Relaxed structures: P42/mnm IrO2(110) on Fm-3m Cu(111)

4 cells of IrO2(110) on 15 of Cu(111), with [1-1-2] along [3-41]; the film is strained by +3.7% and −0.1% in the plane and +0.0% along its normal. The learned potential PET-MAD placed the film on the substrate, for up to three pairs of terminations. DFT then relaxed up to 6 Å on each side of the interface, with the rest of the substrate held and the rest of the film rigid, and the same atoms of each slab alone.

The interface (90 Cu, 32 Ir and 64 O atoms), relaxed in r2SCAN+rVV10:
186
Lattice="-2.5239 8.7432 0 -8.8338 -2.1858 0 0 0 38.4" pbc="T T F"
Cu -7.571 -1.462 7.46
Cu -8.833 0.724 7.46
Cu -6.309 0.724 7.46
Cu -3.785 0.724 7.46
Cu -1.261 0.724 7.46
Cu -10.095 2.909 7.46
Cu -7.571 2.909 7.46
Cu -5.047 2.909 7.46
Cu -2.523 2.909 7.46
Cu -8.833 5.095 7.46
Cu -6.309 5.095 7.46
Cu -3.785 5.095 7.46
Cu -7.571 7.281 7.46
Cu -5.047 7.281 7.46
Cu -2.523 7.281 7.46
Cu -8.834 -0.734 9.488
Cu -6.31 -0.734 9.488
Cu -3.786 -0.734 9.488
Cu -7.572 1.452 9.488
Cu -5.048 1.452 9.488
Cu -2.524 1.452 9.488
Cu -8.834 3.638 9.488
Cu -6.31 3.638 9.488
Cu -3.786 3.638 9.488
Cu -1.262 3.638 9.488
Cu -10.096 5.823 9.488
Cu -7.572 5.824 9.488
Cu -5.048 5.824 9.488
Cu -2.524 5.824 9.488
Cu -3.786 8.009 9.488
Cu -8.829 -2.184 11.52
Cu -7.567 0.002 11.52
Cu -5.043 0.002 11.52
Cu -2.519 0.002 11.52
Cu -8.829 2.188 11.52
Cu -6.305 2.188 11.52
Cu -3.781 2.188 11.52
Cu -1.257 2.188 11.52
Cu -10.091 4.374 11.52
Cu -7.567 4.374 11.52
Cu -5.043 4.374 11.52
Cu -2.519 4.374 11.52
Cu -8.829 6.559 11.52
Cu -6.305 6.559 11.52
Cu -3.781 6.559 11.52
Cu -7.579 -1.441 13.542
Cu -6.325 0.735 13.543
Cu -8.831 0.734 13.568
Cu -3.782 0.721 13.568
Cu -1.264 0.719 13.586
Cu -10.09 2.925 13.557
Cu -7.558 2.93 13.591
Cu -5.069 2.92 13.554
Cu -2.525 2.914 13.555
Cu -8.819 5.108 13.57
Cu -6.288 5.103 13.628
Cu -3.8 5.116 13.557
Cu -7.556 7.282 13.575
Cu -5.036 7.274 13.625
Cu -2.534 7.311 13.553
Cu -6.337 -0.708 15.549
Cu -5.093 1.455 15.546
Cu -3.826 3.655 15.528
Cu -10.109 5.878 15.549
Cu -2.546 5.873 15.53
Cu -8.854 -0.715 15.621
Cu -7.589 1.482 15.631
Cu -2.524 1.466 15.629
Cu -8.833 3.647 15.636
Cu -1.272 3.656 15.606
Cu -3.772 -0.729 15.674
Cu -6.313 3.667 15.728
Cu -7.557 5.827 15.677
Cu -3.805 8.019 15.714
Cu -5.037 5.828 15.792
Cu -2.697 4.48 17.45
Cu -5.164 0.064 17.534
Cu -3.934 2.272 17.477
Cu -10.231 4.465 17.485
Cu -8.935 6.638 17.538
Cu -7.635 0.044 17.654
Cu -0.053 0.06 17.707
Cu -8.865 2.146 17.721
Cu -6.386 2.213 17.723
Cu -1.239 2.229 17.701
Cu -2.483 0.092 17.796
Cu -7.619 4.306 17.799
Cu -6.288 6.562 17.81
Cu -5.134 4.397 17.902
Cu -3.842 6.634 17.878
O -7.678 7.403 19.048
O -3.538 1.364 19.104
O -1.953 4.104 19.124
O -9.215 4.66 19.098
O -7.794 -1.643 20.204
Ir -0.862 -0.185 20.181
Ir -8.103 0.367 20.173
O -6.207 1.105 20.2
O -1.15 1.819 20.238
O -8.412 2.363 20.246
Ir -6.532 3.115 20.183
O -4.625 3.832 20.151
Ir -4.97 5.842 20.2
O -3.057 6.55 20.16
Ir -4.479 0.096 20.35
Ir -2.872 2.812 20.346
Ir -10.134 3.359 20.347
O -6.856 5.112 20.314
O -5.277 7.84 20.308
Ir -8.584 6.107 20.351
O -5.331 -1.234 21.535
O -3.74 1.487 21.537
O -2.159 4.22 21.537
O -9.418 4.772 21.538
O -0.864 -0.167 22.215
O -8.122 0.377 22.216
O -6.546 3.107 22.215
O -4.967 5.841 22.22
Ir -8.925 -0.98 23.425
O -3.421 -0.516 23.444
Ir -7.349 1.751 23.425
O -1.841 2.215 23.441
O -9.098 2.762 23.442
O -4.032 3.48 23.448
Ir -5.775 4.485 23.426
O -7.521 5.496 23.445
O -2.454 6.214 23.449
Ir -4.196 7.219 23.426
Ir -5.306 -1.248 23.46
O -5.61 0.748 23.454
Ir -3.728 1.482 23.46
Ir -2.15 4.216 23.459
Ir -9.406 4.763 23.46
O -9.711 6.76 23.454
O -0.889 -0.157 24.645
O -8.145 0.39 24.645
O -6.567 3.122 24.645
O -4.99 5.854 24.645
O -5.311 -1.244 25.389
O -3.734 1.488 25.389
O -2.156 4.22 25.389
O -9.413 4.767 25.389
O -7.84 -1.606 26.619
Ir -0.891 -0.151 26.611
Ir -4.521 0.12 26.609
Ir -8.148 0.395 26.611
O -6.263 1.126 26.619
O -1.201 1.848 26.612
O -8.458 2.394 26.612
Ir -2.944 2.852 26.609
Ir -6.57 3.127 26.611
Ir -10.2 3.399 26.609
O -4.685 3.858 26.619
O -6.88 5.126 26.612
Ir -4.993 5.86 26.611
Ir -8.623 6.131 26.609
O -3.107 6.591 26.619
O -5.303 7.859 26.612
O -5.308 -1.247 27.809
O -3.73 1.486 27.809
O -2.153 4.218 27.809
O -9.409 4.764 27.809
O -0.898 -0.146 28.557
O -8.154 0.401 28.557
O -6.577 3.133 28.557
O -4.999 5.865 28.557
Ir -5.321 -1.236 29.718
Ir -3.744 1.496 29.718
Ir -2.166 4.229 29.718
Ir -9.423 4.775 29.718
Ir -8.948 -0.962 29.81
Ir -7.37 1.77 29.81
Ir -5.793 4.503 29.81
Ir -4.215 7.235 29.81
O -3.446 -0.497 29.853
O -5.62 0.757 29.86
O -1.869 2.235 29.853
O -9.125 2.782 29.853
O -4.043 3.49 29.86
O -7.547 5.514 29.853
O -2.465 6.222 29.86
O -9.722 6.768 29.86
O -0.916 -0.135 30.954
O -8.172 0.411 30.954
O -6.595 3.143 30.954
O -5.017 5.876 30.954

The strained slab of P42/mnm IrO2(110) alone (32 Ir and 64 O atoms), relaxed in r2SCAN+rVV10:
96
Lattice="-2.5239 8.7432 0 -8.8338 -2.1858 0 0 0 25.6" pbc="T T F"
O -5.337 -1.228 6.88
O -3.76 1.504 6.879
O -2.183 4.236 6.88
O -9.439 4.783 6.88
O -7.872 -1.586 8.027
Ir -4.547 0.137 8.041
O -6.295 1.146 8.027
O -1.222 1.861 8.026
O -8.479 2.407 8.026
Ir -2.97 2.869 8.042
Ir -10.226 3.416 8.042
O -4.717 3.879 8.027
O -6.901 5.139 8.026
Ir -8.648 6.148 8.042
O -3.14 6.611 8.027
O -5.324 7.872 8.026
Ir -0.919 -0.136 8.119
Ir -8.175 0.41 8.119
Ir -6.598 3.143 8.119
Ir -5.02 5.875 8.119
O -5.335 -1.229 9.27
O -3.758 1.503 9.27
O -2.181 4.235 9.27
O -9.437 4.782 9.27
O -0.924 -0.134 10.023
O -8.181 0.413 10.023
O -6.603 3.145 10.023
O -5.026 5.877 10.023
Ir -5.336 -1.229 11.214
Ir -8.964 -0.957 11.221
O -3.455 -0.494 11.213
O -5.64 0.768 11.21
Ir -3.759 1.503 11.214
Ir -7.387 1.776 11.221
O -1.877 2.239 11.213
O -9.134 2.785 11.213
O -4.062 3.5 11.21
Ir -2.181 4.236 11.214
Ir -5.809 4.508 11.221
Ir -9.437 4.782 11.214
O -7.556 5.517 11.213
O -2.485 6.232 11.21
O -9.741 6.779 11.21
Ir -4.232 7.24 11.221
O -0.916 -0.139 12.428
O -8.172 0.407 12.428
O -6.595 3.14 12.428
O -5.017 5.872 12.428
O -5.338 -1.227 13.172
O -3.761 1.506 13.172
O -2.183 4.238 13.172
O -9.44 4.784 13.172
O -7.867 -1.589 14.401
Ir -0.918 -0.134 14.394
Ir -4.548 0.137 14.392
Ir -8.175 0.413 14.394
O -6.29 1.144 14.401
O -1.228 1.865 14.395
O -8.485 2.412 14.395
Ir -2.971 2.87 14.392
Ir -6.597 3.145 14.394
Ir -10.227 3.416 14.392
O -4.712 3.876 14.401
O -6.907 5.144 14.395
Ir -5.02 5.877 14.394
Ir -8.65 6.148 14.392
O -3.135 6.608 14.401
O -5.33 7.876 14.395
O -5.335 -1.229 15.591
O -3.758 1.503 15.591
O -2.18 4.236 15.591
O -9.436 4.782 15.591
O -0.925 -0.128 16.34
O -8.181 0.418 16.34
O -6.604 3.151 16.34
O -5.026 5.883 16.34
Ir -5.348 -1.218 17.5
Ir -3.771 1.514 17.5
Ir -2.193 4.246 17.5
Ir -9.45 4.793 17.5
Ir -8.975 -0.944 17.593
O -3.473 -0.48 17.635
O -5.647 0.775 17.642
Ir -7.397 1.788 17.593
O -1.896 2.253 17.635
O -9.152 2.799 17.635
O -4.07 3.507 17.642
Ir -5.82 4.52 17.593
O -7.575 5.531 17.635
O -2.492 6.239 17.642
O -9.749 6.786 17.642
Ir -4.242 7.252 17.593
O -0.943 -0.118 18.737
O -8.199 0.429 18.737
O -6.622 3.161 18.737
O -5.045 5.893 18.737
